Relaxed structures from a DFT study of the gas-phase ligand exchange HfF4 + Al(CH3)2Cl → HfClF3 + Al(CH3)2F

They can include metastable forms and fragments. Learned potentials proposed many of the starting structures.

The products' complex (1 Al, 2 C, 1 Cl, 4 F, 6 H and 1 Hf atoms, singlet), relaxed in ωB97X-D3(BJ):
15
pbc="F F F"
Hf -0.773 -0.839 -2.175
F -0.981 0.687 -0.721
F 0.413 -1.824 -3.281
F 0.685 -1.03 -0.665
F -1.332 0.436 -3.461
Al 0.262 0.273 0.564
C 1.65 1.623 0.559
H 2.542 1.29 1.117
H 1.304 2.556 1.035
H 1.981 1.881 -0.461
C -0.657 -0.568 2.046
H -1.393 -1.315 1.702
H -1.205 0.172 2.654
H 0.043 -1.085 2.724
Cl -2.538 -2.256 -1.638

An intermediate (1 Al, 2 C, 1 Cl, 4 F, 6 H and 1 Hf atoms, singlet), relaxed in ωB97X-D3(BJ):
15
pbc="F F F"
Hf -0.353 -2.362 1.02
F 1.338 -3.22 0.961
F 0.237 -1.106 -0.611
F -0.958 -2.93 2.733
F -1.645 -3.193 -0.093
Al 0.105 0.666 -0.286
C -1.434 1.38 -1.218
H -1.749 2.347 -0.789
H -2.301 0.7 -1.166
H -1.217 1.555 -2.285
C 1.875 1.418 -0.061
H 1.834 2.389 0.461
H 2.367 1.595 -1.033
H 2.534 0.756 0.525
Cl -0.633 0.006 1.841

An intermediate (1 Al, 2 C, 1 Cl, 4 F, 6 H and 1 Hf atoms, singlet), relaxed in ωB97X-D3(BJ):
15
pbc="F F F"
Hf -0.165 -1.446 1.612
F 1.553 -2.035 2.194
F -1.571 -0.427 0.282
F -0.677 -0.308 3.051
F -1.254 -2.984 1.831
Al -0.25 0.147 -0.771
C 0.966 0.821 0.657
H 1.783 1.176 0.001
H 1.536 0.291 1.442
H 0.525 1.708 1.141
C -0.676 1.105 -2.384
H 0.217 1.246 -3.014
H -1.088 2.104 -2.164
H -1.423 0.56 -2.983
Cl 0.526 -1.958 -0.895
